Relaxed structures from a DFT study of SiCl4 adsorbed on α-quartz SiO2(0001) with 9.7 geminal silanols per nm²

They can include metastable forms and reference structures, such as a clean host or a free molecule. Learned potentials proposed many of the starting structures, and made any amorphous part.

A slab (Cl4H28O84Si36), relaxed in r2SCAN+rVV10 with the first 56 atoms held:
152
Lattice="12.8783 0 0 -6.4392 11.153 0 0 0 30" pbc="T T F"
O 4.898 0.035 5
H 0.004 0.703 5.009
O 0.299 1.628 5
H 8.283 2.296 5.009
O 8.578 3.221 5
H 3.683 3.89 5.009
O 3.978 4.815 5
H -0.916 5.483 5.009
O -0.621 6.408 5
H 7.363 7.076 5.009
O 7.658 8.001 5
H 2.764 8.669 5.009
O 3.058 9.595 5
H -1.836 10.263 5.009
H 6.634 0.006 5.192
H 2.035 1.599 5.192
H 10.314 3.192 5.192
H 5.714 4.786 5.192
H 1.115 6.379 5.192
H -3.485 7.972 5.192
H 4.794 9.565 5.192
O 7.541 0.274 5.441
O 2.942 1.867 5.441
O -1.658 3.46 5.441
O 6.621 5.053 5.441
O 2.022 6.647 5.441
O -2.578 8.24 5.441
O 5.701 9.833 5.441
Si 4.106 0.968 6.098
Si -0.493 2.562 6.098
Si 7.786 4.155 6.098
Si 3.187 5.748 6.098
Si -1.413 7.341 6.098
Si 6.866 8.935 6.098
Si 2.267 10.528 6.098
O 9.677 0.513 6.697
O 5.077 2.107 6.697
O 0.478 3.7 6.697
O 8.757 5.293 6.697
O 4.157 6.887 6.697
O -0.442 8.48 6.697
O -5.042 10.073 6.697
O -0.869 1.538 7.291
O 7.41 3.131 7.291
O 2.81 4.724 7.291
O -1.789 6.317 7.291
O 6.49 7.911 7.291
O 1.891 9.504 7.291
O -2.709 11.097 7.291
Si 10.744 0.739 7.89
Si 6.144 2.333 7.89
Si 1.545 3.926 7.89
Si -3.054 5.519 7.89
Si 5.224 7.113 7.89
Si 0.625 8.706 7.89
Si -3.974 10.299 7.89
O 6.615 0.913 8.487
O 2.017 2.506 8.486
O 10.3 4.098 8.479
O 5.697 5.694 8.487
O 1.097 7.286 8.485
O -3.504 8.878 8.485
O 4.776 10.472 8.485
O 10.064 1.573 9.095
O 5.467 3.169 9.095
O 0.868 4.762 9.095
O 9.148 6.352 9.097
O 4.546 7.948 9.096
O -0.052 9.541 9.096
O -4.652 11.134 9.095
Si 1.749 1.475 9.7
Si 10.026 3.068 9.693
Si 5.428 4.663 9.701
Si 0.831 6.256 9.7
Si -3.77 7.847 9.7
Si 4.51 9.442 9.701
Si -0.091 11.035 9.702
O 4.898 0.087 10.383
O 0.297 1.682 10.378
O 8.573 3.282 10.365
O 3.978 4.871 10.38
O -0.62 6.463 10.381
O 7.657 8.049 10.38
O 3.062 9.651 10.385
O 7.495 0.121 10.818
O 2.894 1.712 10.817
O -1.712 3.305 10.813
O 6.57 4.899 10.822
O 1.977 6.498 10.815
O -2.624 8.087 10.816
O 5.658 9.681 10.814
Si 4.19 1.032 11.489
Si -0.412 2.631 11.48
Si 7.873 4.22 11.48
Si 3.272 5.816 11.487
Si -1.328 7.407 11.487
Si 6.953 8.998 11.485
Si 2.352 10.595 11.49
O 9.858 0.539 11.996
O 5.262 2.126 11.99
O 0.653 3.736 11.971
O 8.942 5.315 11.986
O 4.343 6.908 11.994
O -0.259 8.502 11.991
O -4.849 10.089 11.982
O 3.737 0.21 12.805
O -0.859 1.81 12.799
O 7.434 3.382 12.791
O 2.815 4.991 12.799
O -1.782 6.584 12.802
O 6.497 8.182 12.803
O 1.897 9.771 12.805
Si 10.772 0.901 13.286
Si 6.176 2.491 13.28
Si 1.56 4.085 13.27
Si -3.032 5.677 13.284
Si 5.25 7.272 13.289
Si 0.647 8.864 13.288
Si -3.953 10.455 13.284
O 6.898 1.243 14.012
O 2.291 2.818 13.961
O -2.292 4.429 14.001
O 5.993 6.03 14.009
O 1.386 7.616 14.005
O -3.213 9.211 14.008
O 5.075 10.804 13.998
H 1.873 1.95 14.14
H 6.489 0.372 14.186
H 10.178 3.561 14.188
H 5.592 5.154 14.185
H 0.978 6.745 14.186
H -3.621 8.341 14.191
H 4.665 9.937 14.187
O 1.547 0.2 14.277
H 8.897 1.6 14.297
O 9.85 1.797 14.298
H 4.316 3.214 14.302
O 5.266 3.42 14.271
H -0.317 4.779 14.28
O 0.635 4.983 14.276
H 7.964 6.38 14.282
O 8.918 6.576 14.287
H 3.367 7.976 14.283
O 4.321 8.171 14.293
H -1.236 9.565 14.283
O -0.282 9.763 14.29
H -5.845 11.151 14.273
Cl 3.774 1.459 16.698
Cl 3.163 4.718 16.674
Cl 0.649 2.554 16.896
Si 2.572 2.924 17.409
Cl 2.714 2.97 19.425

A slab (Cl4H28O84Si36), relaxed in r2SCAN+rVV10 with the first 56 atoms held:
152
Lattice="12.8783 0 0 -6.4392 11.153 0 0 0 30" pbc="T T F"
O 4.898 0.035 5
H 0.004 0.703 5.009
O 0.299 1.628 5
H 8.283 2.296 5.009
O 8.578 3.221 5
H 3.683 3.89 5.009
O 3.978 4.815 5
H -0.916 5.483 5.009
O -0.621 6.408 5
H 7.363 7.076 5.009
O 7.658 8.001 5
H 2.764 8.669 5.009
O 3.058 9.595 5
H -1.836 10.263 5.009
H 6.634 0.006 5.192
H 2.035 1.599 5.192
H 10.314 3.192 5.192
H 5.714 4.786 5.192
H 1.115 6.379 5.192
H -3.485 7.972 5.192
H 4.794 9.565 5.192
O 7.541 0.274 5.441
O 2.942 1.867 5.441
O -1.658 3.46 5.441
O 6.621 5.053 5.441
O 2.022 6.647 5.441
O -2.578 8.24 5.441
O 5.701 9.833 5.441
Si 4.106 0.968 6.098
Si -0.493 2.562 6.098
Si 7.786 4.155 6.098
Si 3.187 5.748 6.098
Si -1.413 7.341 6.098
Si 6.866 8.935 6.098
Si 2.267 10.528 6.098
O 9.677 0.513 6.697
O 5.077 2.107 6.697
O 0.478 3.7 6.697
O 8.757 5.293 6.697
O 4.157 6.887 6.697
O -0.442 8.48 6.697
O -5.042 10.073 6.697
O -0.869 1.538 7.291
O 7.41 3.131 7.291
O 2.81 4.724 7.291
O -1.789 6.317 7.291
O 6.49 7.911 7.291
O 1.891 9.504 7.291
O -2.709 11.097 7.291
Si 10.744 0.739 7.89
Si 6.144 2.333 7.89
Si 1.545 3.926 7.89
Si -3.054 5.519 7.89
Si 5.224 7.113 7.89
Si 0.625 8.706 7.89
Si -3.974 10.299 7.89
O 6.615 0.913 8.487
O 2.017 2.506 8.486
O 10.299 4.098 8.479
O 5.697 5.694 8.486
O 1.097 7.286 8.485
O -3.504 8.878 8.486
O 4.777 10.472 8.485
O 10.063 1.573 9.094
O 5.466 3.169 9.095
O 0.867 4.762 9.095
O 9.148 6.352 9.097
O 4.546 7.948 9.096
O -0.052 9.541 9.096
O -4.652 11.134 9.095
Si 1.748 1.475 9.7
Si 10.025 3.068 9.693
Si 5.428 4.663 9.701
Si 0.83 6.256 9.7
Si -3.771 7.847 9.7
Si 4.509 9.442 9.7
Si -0.091 11.035 9.702
O 4.897 0.088 10.381
O 0.296 1.682 10.376
O 8.572 3.282 10.364
O 3.977 4.871 10.378
O -0.621 6.463 10.379
O 7.655 8.049 10.378
O 3.06 9.651 10.383
O 7.493 0.12 10.819
O 2.892 1.711 10.818
O -1.714 3.305 10.814
O 6.569 4.899 10.822
O 1.975 6.496 10.816
O -2.626 8.086 10.817
O 5.656 9.68 10.815
Si 4.189 1.032 11.488
Si -0.413 2.63 11.479
Si 7.872 4.219 11.48
Si 3.271 5.814 11.486
Si -1.329 7.406 11.486
Si 6.952 8.997 11.484
Si 2.351 10.594 11.489
O 9.857 0.538 11.995
O 5.261 2.126 11.99
O 0.652 3.735 11.97
O 8.941 5.314 11.986
O 4.342 6.907 11.993
O -0.26 8.502 11.99
O -4.849 10.087 11.981
O 3.737 0.207 12.804
O -0.859 1.808 12.798
O 7.432 3.381 12.791
O 2.815 4.989 12.799
O -1.782 6.582 12.8
O 6.497 8.179 12.802
O 1.897 9.769 12.803
Si 10.772 0.899 13.285
Si 6.175 2.488 13.279
Si 1.561 4.082 13.269
Si -3.032 5.675 13.283
Si 5.25 7.27 13.288
Si 0.647 8.861 13.286
Si -3.953 10.452 13.283
O 6.899 1.24 14.009
O 2.291 2.814 13.958
O -2.291 4.427 13.999
O 5.992 6.027 14.007
O 1.386 7.612 14.002
O -3.213 9.208 14.005
O 5.075 10.802 13.996
H 1.874 1.947 14.136
H 6.49 0.369 14.185
H 10.179 3.558 14.186
H 5.59 5.151 14.185
H 0.979 6.742 14.183
H -3.62 8.338 14.19
H 4.666 9.934 14.185
O 1.548 0.196 14.277
H 8.897 1.597 14.296
O 9.851 1.794 14.298
H 4.315 3.21 14.301
O 5.265 3.416 14.273
H -0.316 4.775 14.28
O 0.636 4.98 14.275
H 7.965 6.377 14.283
O 8.919 6.573 14.288
H 3.368 7.974 14.282
O 4.322 8.169 14.292
H -1.234 9.562 14.283
O -0.281 9.76 14.291
H -5.845 11.148 14.271
Cl 3.752 1.447 16.704
Cl 3.141 4.707 16.678
Cl 0.625 2.542 16.874
Si 2.543 2.913 17.405
Cl 2.665 2.955 19.422

A slab (Cl4H28O84Si36), relaxed in r2SCAN+rVV10 with the first 56 atoms held:
152
Lattice="12.8783 0 0 -6.4392 11.153 0 0 0 30" pbc="T T F"
O 4.898 0.035 5
H 0.004 0.703 5.009
O 0.299 1.628 5
H 8.283 2.296 5.009
O 8.578 3.221 5
H 3.683 3.89 5.009
O 3.978 4.815 5
H -0.916 5.483 5.009
O -0.621 6.408 5
H 7.363 7.076 5.009
O 7.658 8.001 5
H 2.764 8.669 5.009
O 3.058 9.595 5
H -1.836 10.263 5.009
H 6.634 0.006 5.192
H 2.035 1.599 5.192
H 10.314 3.192 5.192
H 5.714 4.786 5.192
H 1.115 6.379 5.192
H -3.485 7.972 5.192
H 4.794 9.565 5.192
O 7.541 0.274 5.441
O 2.942 1.867 5.441
O -1.658 3.46 5.441
O 6.621 5.053 5.441
O 2.022 6.647 5.441
O -2.578 8.24 5.441
O 5.701 9.833 5.441
Si 4.106 0.968 6.098
Si -0.493 2.562 6.098
Si 7.786 4.155 6.098
Si 3.187 5.748 6.098
Si -1.413 7.341 6.098
Si 6.866 8.935 6.098
Si 2.267 10.528 6.098
O 9.677 0.513 6.697
O 5.077 2.107 6.697
O 0.478 3.7 6.697
O 8.757 5.293 6.697
O 4.157 6.887 6.697
O -0.442 8.48 6.697
O -5.042 10.073 6.697
O -0.869 1.538 7.291
O 7.41 3.131 7.291
O 2.81 4.724 7.291
O -1.789 6.317 7.291
O 6.49 7.911 7.291
O 1.891 9.504 7.291
O -2.709 11.097 7.291
Si 10.744 0.739 7.89
Si 6.144 2.333 7.89
Si 1.545 3.926 7.89
Si -3.054 5.519 7.89
Si 5.224 7.113 7.89
Si 0.625 8.706 7.89
Si -3.974 10.299 7.89
O 6.62 0.914 8.484
O 2.017 2.506 8.484
O 10.296 4.098 8.483
O 5.696 5.694 8.487
O 1.096 7.286 8.485
O -3.503 8.879 8.486
O 4.776 10.472 8.484
O 10.066 1.573 9.096
O 5.466 3.168 9.096
O 0.867 4.761 9.096
O 9.147 6.352 9.096
O 4.543 7.947 9.094
O -0.051 9.542 9.096
O -4.653 11.135 9.094
Si 1.748 1.476 9.699
Si 10.027 3.068 9.699
Si 5.428 4.662 9.701
Si 0.828 6.256 9.7
Si -3.773 7.846 9.698
Si 4.506 9.441 9.698
Si -0.089 11.037 9.699
O 4.898 0.094 10.371
O 0.298 1.685 10.379
O 8.576 3.276 10.378
O 3.978 4.871 10.381
O -0.623 6.464 10.38
O 7.649 8.046 10.369
O 3.056 9.651 10.378
O 7.492 0.122 10.819
O 2.893 1.715 10.815
O -1.708 3.308 10.816
O 6.572 4.897 10.82
O 1.974 6.496 10.816
O -2.632 8.083 10.819
O 5.65 9.677 10.815
Si 4.191 1.034 11.482
Si -0.409 2.63 11.485
Si 7.869 4.216 11.488
Si 3.27 5.816 11.487
Si -1.333 7.405 11.487
Si 6.95 8.995 11.476
Si 2.349 10.592 11.488
O 9.859 0.533 11.996
O 5.259 2.127 11.991
O 0.657 3.728 11.987
O 8.938 5.311 11.994
O 4.341 6.911 11.991
O -0.266 8.503 11.992
O -4.85 10.086 11.964
O 3.741 0.199 12.79
O -0.86 1.804 12.8
O 7.419 3.387 12.801
O 2.816 4.993 12.802
O -1.782 6.578 12.802
O 6.502 8.176 12.797
O 1.896 9.764 12.8
Si 10.772 0.894 13.287
Si 6.165 2.487 13.287
Si 1.571 4.079 13.282
Si -3.031 5.671 13.288
Si 5.253 7.271 13.284
Si 0.645 8.86 13.285
Si -3.949 10.444 13.265
O 6.896 1.238 14.011
O 2.319 2.824 13.976
O -2.287 4.423 14
O 5.991 6.021 13.998
O 1.384 7.61 13.998
O -3.211 9.195 13.979
O 5.081 10.8 13.996
H 6.493 0.363 14.182
H 1.901 1.965 14.179
H 10.183 3.555 14.191
H 5.581 5.152 14.183
H 0.975 6.743 14.191
H -3.626 8.335 14.185
H 4.675 9.931 14.188
H -5.849 11.141 14.241
O 1.545 0.186 14.255
H 8.895 1.593 14.295
O 9.848 1.789 14.298
H 4.291 3.187 14.296
O 5.243 3.395 14.287
H -0.309 4.771 14.288
O 0.646 4.964 14.301
H 7.967 6.37 14.286
O 8.921 6.565 14.298
H 3.377 7.976 14.289
O 4.331 8.172 14.291
H -1.23 9.569 14.296
O -0.276 9.763 14.293
Cl 4.061 0.691 16.345
Cl 1.004 1.758 17.096
Cl -4.753 9.661 17.163
Si 2.418 0.365 17.491
Cl 2.961 0.52 19.433

A slab (Cl4H28O84Si36), relaxed in r2SCAN+rVV10 with the first 56 atoms held:
152
Lattice="12.8783 0 0 -6.4392 11.153 0 0 0 30" pbc="T T F"
O 4.898 0.035 5
H 0.004 0.703 5.009
O 0.299 1.628 5
H 8.283 2.296 5.009
O 8.578 3.221 5
H 3.683 3.89 5.009
O 3.978 4.815 5
H -0.916 5.483 5.009
O -0.621 6.408 5
H 7.363 7.076 5.009
O 7.658 8.001 5
H 2.764 8.669 5.009
O 3.058 9.595 5
H -1.836 10.263 5.009
H 6.634 0.006 5.192
H 2.035 1.599 5.192
H 10.314 3.192 5.192
H 5.714 4.786 5.192
H 1.115 6.379 5.192
H -3.485 7.972 5.192
H 4.794 9.565 5.192
O 7.541 0.274 5.441
O 2.942 1.867 5.441
O -1.658 3.46 5.441
O 6.621 5.053 5.441
O 2.022 6.647 5.441
O -2.578 8.24 5.441
O 5.701 9.833 5.441
Si 4.106 0.968 6.098
Si -0.493 2.562 6.098
Si 7.786 4.155 6.098
Si 3.187 5.748 6.098
Si -1.413 7.341 6.098
Si 6.866 8.935 6.098
Si 2.267 10.528 6.098
O 9.677 0.513 6.697
O 5.077 2.107 6.697
O 0.478 3.7 6.697
O 8.757 5.293 6.697
O 4.157 6.887 6.697
O -0.442 8.48 6.697
O -5.042 10.073 6.697
O -0.869 1.538 7.291
O 7.41 3.131 7.291
O 2.81 4.724 7.291
O -1.789 6.317 7.291
O 6.49 7.911 7.291
O 1.891 9.504 7.291
O -2.709 11.097 7.291
Si 10.744 0.739 7.89
Si 6.144 2.333 7.89
Si 1.545 3.926 7.89
Si -3.054 5.519 7.89
Si 5.224 7.113 7.89
Si 0.625 8.706 7.89
Si -3.974 10.299 7.89
O 6.615 0.913 8.487
O 2.017 2.507 8.487
O 10.296 4.099 8.486
O 5.694 5.692 8.484
O 1.101 7.286 8.482
O -3.503 8.879 8.485
O 4.777 10.471 8.483
O 10.067 1.571 9.096
O 5.463 3.168 9.094
O 0.867 4.761 9.095
O 9.146 6.355 9.094
O 4.548 7.948 9.097
O -0.052 9.54 9.096
O -4.652 11.135 9.096
Si 1.75 1.476 9.701
Si 10.026 3.065 9.698
Si 5.426 4.662 9.699
Si 0.831 6.256 9.697
Si -3.771 7.848 9.7
Si 4.51 9.443 9.7
Si -0.091 11.034 9.701
O 4.898 0.087 10.381
O 0.299 1.684 10.381
O 8.569 3.263 10.368
O 3.977 4.87 10.382
O -0.621 6.469 10.37
O 7.658 8.055 10.381
O 3.061 9.651 10.381
O 7.493 0.118 10.819
O 2.895 1.712 10.818
O -1.711 3.302 10.818
O 6.573 4.898 10.813
O 1.973 6.495 10.816
O -2.626 8.088 10.817
O 5.656 9.683 10.815
Si 4.191 1.031 11.488
Si -0.412 2.626 11.488
Si 7.87 4.212 11.475
Si 3.268 5.815 11.488
Si -1.326 7.409 11.481
Si 6.951 9.002 11.486
Si 2.351 10.593 11.488
O 9.857 0.537 11.994
O 5.263 2.125 11.991
O 0.655 3.725 11.991
O 8.954 5.302 11.961
O 4.335 6.913 11.992
O -0.259 8.505 11.988
O -4.856 10.094 11.991
O 3.739 0.207 12.804
O -0.861 1.799 12.802
O 7.422 3.394 12.795
O 2.814 4.991 12.802
O -1.773 6.575 12.791
O 6.495 8.179 12.801
O 1.901 9.765 12.802
Si 10.768 0.894 13.288
Si 6.172 2.489 13.284
Si 1.565 4.082 13.286
Si -3.027 5.668 13.26
Si 5.251 7.266 13.284
Si 0.649 8.861 13.285
Si -3.949 10.453 13.288
O 6.912 1.244 14.005
O 2.308 2.833 13.995
O -2.289 4.424 13.983
O 6.003 6.014 13.978
O 1.385 7.61 13.999
O -3.211 9.204 14.004
O 5.07 10.795 13.997
H 6.503 0.375 14.192
H 1.899 1.964 14.185
H 10.172 3.565 14.195
H 5.599 5.148 14.186
H 7.949 6.381 14.211
O 8.904 6.575 14.239
H 0.975 6.741 14.185
H -3.624 8.335 14.184
H 4.66 9.928 14.19
H 0.609 0.001 14.285
O 1.563 0.199 14.292
H 8.892 1.595 14.295
O 9.846 1.789 14.3
H 4.292 3.195 14.28
O 5.246 3.39 14.289
H -0.315 4.782 14.287
O 0.639 4.978 14.295
H 3.375 7.959 14.297
O 4.329 8.154 14.303
H -1.228 9.563 14.291
O -0.275 9.762 14.291
Cl 7.99 4.2 16.434
Cl -2.304 6.179 17.124
Cl 7.49 7.418 17.059
Si 8.624 5.802 17.505
Cl 8.412 5.378 19.471
